Relaxed structures from a DFT study of these cases:
- B in place of one Si atom 0.6 Å below the Ni-terminated δ-Ni2Si(100) surface; axes b < a < c
- B in place of one Si atom 3.1 Å below the Ni-terminated δ-Ni2Si(100) surface; axes b < a < c
- B in place of one Si atom 3.5 Å below the Ni-terminated δ-Ni2Si(100) surface; axes b < a < c

They can include metastable forms, forms that only their symmetry keeps from distorting, and reference structures, such as a clean host or a free molecule. Many lattices were held, and may come from another functional. Learned potentials proposed many of the starting structures, and made any amorphous part.

A slab (1 B, 40 Ni and 19 Si atoms), relaxed in rev-vdW-DF2 with the first 24 atoms held:
60
Lattice="7.9554 0 0 -3.4654 6.5672 0 0 0 25.6" pbc="T T F"
Ni 0.833 1.489 5.5
Ni -0.9 4.773 5.5
Ni 3.056 2.662 6.145
Ni 1.323 5.945 6.145
Si 6.811 0.446 6.372
Si 5.078 3.729 6.372
Si 2.833 0.446 6.732
Si 1.101 3.729 6.732
Ni -0.922 2.662 6.958
Ni -2.655 5.945 6.958
Ni 4.811 1.489 7.603
Ni 3.078 4.773 7.603
Ni 1.412 1.794 8.006
Ni -0.321 5.078 8.006
Ni 7.145 0.622 8.652
Ni 5.412 3.905 8.652
Si 3.39 2.838 8.878
Si 1.657 6.122 8.878
Si -0.588 2.838 9.238
Si -2.321 6.122 9.238
Ni 3.167 0.622 9.464
Ni 1.434 3.905 9.464
Ni 5.39 1.794 10.109
Ni 3.657 5.078 10.109
Ni 0.811 1.477 10.524
Ni -0.922 4.761 10.537
Ni 3.048 2.658 11.128
Ni 1.311 5.939 11.145
Si 6.808 0.444 11.399
Si 5.074 3.727 11.409
Si 2.821 0.432 11.749
Si 1.081 3.727 11.748
Ni -0.922 2.663 12.045
Ni -2.654 5.945 12.045
Ni 4.788 1.487 12.572
Ni 3.063 4.755 12.572
Ni 1.408 1.793 12.988
Ni -0.381 5.047 13.054
Ni 7.161 0.631 13.657
Ni 5.385 3.892 13.681
Si 3.369 2.828 13.909
Si 1.672 6.13 13.86
Ni 3.133 0.578 14.416
Si -0.658 2.812 14.38
Ni 1.379 3.904 14.416
Si -2.383 6.08 14.38
Ni 5.31 1.72 15.038
Ni 3.551 5.054 15.038
Ni 1.016 1.588 15.451
Ni -1.036 4.703 15.752
Ni 3.077 2.674 16.145
Ni 1.222 5.893 16.071
Si 2.731 0.416 16.741
Ni -0.932 2.26 16.707
Si 1.018 3.664 16.741
Ni -2.995 6.167 16.707
B 6.411 0.237 16.767
Si 5.044 3.713 16.834
Ni 4.794 1.364 17.379
Ni 2.964 4.832 17.378

A slab (1 B, 40 Ni and 19 Si atoms), relaxed in rev-vdW-DF2 with the first 24 atoms held:
60
Lattice="7.9554 0 0 -3.4654 6.5672 0 0 0 25.6" pbc="T T F"
Ni 0.833 1.489 5.5
Ni -0.9 4.773 5.5
Ni 3.056 2.662 6.145
Ni 1.323 5.945 6.145
Si 6.811 0.446 6.372
Si 5.078 3.729 6.372
Si 2.833 0.446 6.732
Si 1.101 3.729 6.732
Ni -0.922 2.662 6.958
Ni -2.655 5.945 6.958
Ni 4.811 1.489 7.603
Ni 3.078 4.773 7.603
Ni 1.412 1.794 8.006
Ni -0.321 5.078 8.006
Ni 7.145 0.622 8.652
Ni 5.412 3.905 8.652
Si 3.39 2.838 8.878
Si 1.657 6.122 8.878
Si -0.588 2.838 9.238
Si -2.321 6.122 9.238
Ni 3.167 0.622 9.464
Ni 1.434 3.905 9.464
Ni 5.39 1.794 10.109
Ni 3.657 5.078 10.109
Ni 0.789 1.437 10.544
Ni -0.968 4.766 10.544
Ni 3.039 2.649 11.127
Ni 1.303 5.939 11.127
Si 6.818 0.409 11.461
Si 5.051 3.756 11.461
Si 1.065 3.71 11.716
Si 2.796 0.426 11.759
Ni -0.961 2.642 12.035
Ni -2.614 5.967 12.296
Ni 4.763 1.464 12.567
Ni 3.037 4.751 12.558
Ni 1.333 1.828 12.997
Ni -0.338 4.994 12.997
Ni 7.174 0.565 13.736
Ni 5.381 3.962 13.736
Si 3.361 2.805 13.863
Si 1.613 6.118 13.862
Si -0.683 2.788 14.336
Ni 2.934 0.499 14.358
Ni 1.368 3.871 14.433
B -2.523 6.016 14.447
Ni 5.248 1.721 14.998
Ni 3.582 5.039 15.007
Ni 0.835 1.414 15.476
Ni -0.962 4.818 15.476
Ni 2.932 2.592 16.065
Ni 1.194 5.885 16.065
Ni -2.768 5.887 16.617
Si 2.74 0.398 16.723
Si 6.638 0.359 16.738
Ni -1.027 2.607 16.669
Si 4.909 3.638 16.738
Si 0.995 3.675 16.729
Ni 4.691 1.428 17.377
Ni 2.955 4.709 17.367

A slab (1 B, 40 Ni and 19 Si atoms), relaxed in rev-vdW-DF2 with the first 24 atoms held:
60
Lattice="7.9554 0 0 -3.4654 6.5672 0 0 0 25.6" pbc="T T F"
Ni 0.833 1.489 5.5
Ni -0.9 4.773 5.5
Ni 3.056 2.662 6.145
Ni 1.323 5.945 6.145
Si 6.811 0.446 6.372
Si 5.078 3.729 6.372
Si 2.833 0.446 6.732
Si 1.101 3.729 6.732
Ni -0.922 2.662 6.958
Ni -2.655 5.945 6.958
Ni 4.811 1.489 7.603
Ni 3.078 4.773 7.603
Ni 1.412 1.794 8.006
Ni -0.321 5.078 8.006
Ni 7.145 0.622 8.652
Ni 5.412 3.905 8.652
Si 3.39 2.838 8.878
Si 1.657 6.122 8.878
Si -0.588 2.838 9.238
Si -2.321 6.122 9.238
Ni 3.167 0.622 9.464
Ni 1.434 3.905 9.464
Ni 5.39 1.794 10.109
Ni 3.657 5.078 10.109
Ni 0.808 1.475 10.538
Ni -0.911 4.766 10.511
Ni 1.307 5.937 11.113
Ni 3.059 2.663 11.177
Si 5.08 3.73 11.354
Si 6.801 0.44 11.471
Si 2.807 0.451 11.742
Si 1.091 3.705 11.742
Ni -0.929 2.651 12.017
Ni -2.667 5.946 12.017
Ni 4.835 1.371 12.603
Ni 2.995 4.859 12.603
Ni -0.283 5.099 12.979
Ni 1.309 1.741 13.059
Ni 5.465 3.932 13.57
B 1.538 6.059 13.686
Si 3.395 2.841 13.783
Ni 6.91 0.497 13.854
Ni 3.205 0.59 14.312
Si -0.62 2.796 14.316
Ni 1.429 3.955 14.312
Si -2.373 6.118 14.316
Ni 5.255 1.971 15.039
Ni 3.728 4.867 15.039
Ni -0.777 4.836 15.477
Ni 0.863 1.504 15.568
Ni 1.469 6.022 15.701
Ni 2.981 2.622 16.069
Si 2.906 0.363 16.625
Si 6.832 0.456 16.586
Si 1.074 3.834 16.625
Ni -0.967 2.731 16.725
Ni -2.622 5.868 16.725
Si 4.909 3.639 16.85
Ni 4.829 1.363 17.326
Ni 2.985 4.857 17.326
